Relaxed surfaces of Pd2GaAs (Pmn21)

Miller indices refer to the conventional cell with roughly a = 3.5 Å, b = 5.8 Å, c = 6.3 Å. A slab's termination, or an adsorbate's site, needn't be the most stable one. Unless it was free, the lattice is the bulk crystal's, which may come from another functional.

A (101) slab (8 As, 8 Ga and 16 Pd atoms), relaxed in r2SCAN with the first 12 atoms held:
32
Lattice="5.7475 0 0 0 7.243 0 0 0 25.6619" pbc="T T F"
Pd 1.406 1.106 11.068
Pd 4.341 4.728 11.068
Pd 4.268 1.767 11.444
Pd 1.48 5.389 11.444
Ga 0.344 3.263 12.295
Ga 5.403 6.885 12.295
As 2.446 1.525 13.367
As 3.302 5.146 13.367
Pd 4.341 2.956 14.181
Pd 1.406 6.578 14.181
Pd 1.48 3.617 14.557
Pd 4.268 7.239 14.557
As 3.388 1.246 7.213
As 2.36 4.868 7.213
Pd 1.482 2.658 8.145
Pd 4.266 6.279 8.145
Pd 4.205 3.404 8.382
Pd 1.543 7.026 8.382
Ga 5.348 1.238 9.074
Ga 0.399 4.86 9.074
As 2.492 3.266 10.289
As 3.255 6.887 10.289
Ga 0.331 1.488 15.317
Ga 5.416 5.109 15.317
As 3.233 3.452 16.58
As 2.514 7.073 16.58
Pd 4.365 1.288 17.343
Pd 1.382 4.909 17.343
Pd 1.461 1.988 17.519
Pd 4.287 5.609 17.519
Ga 5.347 3.438 18.183
Ga 0.401 7.06 18.183

A (001) slab (8 As, 8 Ga and 16 Pd atoms), relaxed in r2SCAN with the first 12 atoms held:
32
Lattice="5.7475 0 0 0 7.1643 0 0 0 25.8896" pbc="T T F"
Pd 4.341 0 10.953
Pd 4.341 3.582 10.953
Pd 1.48 0 11.714
Pd 1.48 3.582 11.714
As 3.302 1.791 12.454
As 3.302 5.373 12.454
Ga 5.403 0 13.435
Ga 5.403 3.582 13.435
Pd 1.406 1.791 14.101
Pd 1.406 5.373 14.101
Pd 4.268 1.791 14.862
Pd 4.268 5.373 14.862
Ga 0.233 7.161 7.297
Ga 5.252 3.578 7.511
Pd 1.376 2.064 7.992
Pd 1.376 5.089 7.988
Pd 4.318 1.422 8.425
Pd 4.315 5.733 8.416
As 3.058 3.577 8.863
As 2.403 7.161 9.19
Ga 0.311 1.797 10.344
Ga 0.307 5.367 10.333
As 2.448 0.002 15.574
As 2.446 3.577 15.559
Ga 0.442 5.364 16.698
Ga 5.509 1.777 17.019
Pd 4.224 3.886 17.332
Pd 4.222 6.836 17.342
Pd 1.54 3.24 17.846
Pd 1.536 0.319 17.863
As 2.607 5.361 18.653
As 3.385 1.781 18.753

A (011) slab (12 As, 12 Ga and 24 Pd atoms), relaxed in r2SCAN with the first 20 atoms held:
48
Lattice="7.1643 0 0 0 8.5243 0 0 0 26.1229" pbc="T T F"
Ga 1.791 7.601 10.494
Ga 5.373 7.601 10.494
As 0 1.218 11.385
As 3.582 1.218 11.385
Ga 0 4.812 12.108
Ga 3.582 4.812 12.108
Pd 1.791 2.993 12.231
Pd 5.373 2.993 12.231
Pd 0 7.313 12.294
Pd 3.582 7.313 12.294
Pd 1.791 5.501 13.849
Pd 5.373 5.501 13.849
Pd 0 1.28 13.895
Pd 3.582 1.28 13.895
As 1.791 7.995 14.139
As 5.373 7.995 14.139
Ga 1.791 2.952 14.738
Ga 5.373 2.952 14.738
As 0 5.093 15.629
As 3.582 5.093 15.629
As 0 5.736 7.214
As 3.582 6.116 7.24
Ga 3.582 0.436 8
Ga 0 0.969 8.009
Pd 1.521 7.515 7.969
Pd 5.643 7.515 7.969
Pd 0 3.462 8.234
Pd 3.582 3.574 8.181
Pd 1.906 1.584 9.52
Pd 5.259 1.584 9.52
Pd 3.582 5.982 9.74
As 1.824 4.086 9.815
As 5.34 4.086 9.815
Pd 0 5.883 9.779
Ga 0 0.212 16.262
Ga 3.582 0.214 16.261
Pd 0 2.686 16.531
Pd 3.582 2.686 16.53
Pd 1.794 6.835 16.537
Pd 5.37 6.835 16.537
Pd 1.795 0.788 18.025
Pd 5.37 0.788 18.025
Pd 0 5.017 18.066
Pd 3.582 5.012 18.066
As 1.791 3.268 18.433
As 5.373 3.268 18.433
Ga 0 7.485 18.652
Ga 3.582 7.477 18.653

A (100) slab (6 As, 6 Ga and 12 Pd atoms), relaxed in r2SCAN:
24
Lattice="5.7475 0 0 0 6.2952 0 0 0 23.2354" pbc="T T F"
As 2.485 5.88 7.046
Pd 4.331 1.182 7.35
Pd 1.512 1.871 7.37
Ga 5.359 3.464 7.379
As 3.214 2.707 8.915
Pd 1.401 4.413 8.871
Ga 0.351 0.459 8.978
Pd 4.228 5.108 8.95
Pd 4.337 1.239 10.71
Ga 5.425 3.697 10.717
As 2.434 5.865 10.709
Pd 1.487 1.98 10.771
Ga 0.323 0.55 12.518
As 3.314 2.717 12.526
Pd 1.41 4.387 12.525
Pd 4.26 5.127 12.464
Pd 1.519 1.96 14.285
Ga 5.396 3.607 14.257
As 2.534 5.855 14.32
Pd 4.347 1.265 14.364
Ga 0.389 0.317 15.856
Pd 1.417 4.33 15.885
Pd 4.235 5.019 15.866
As 3.262 2.732 16.189
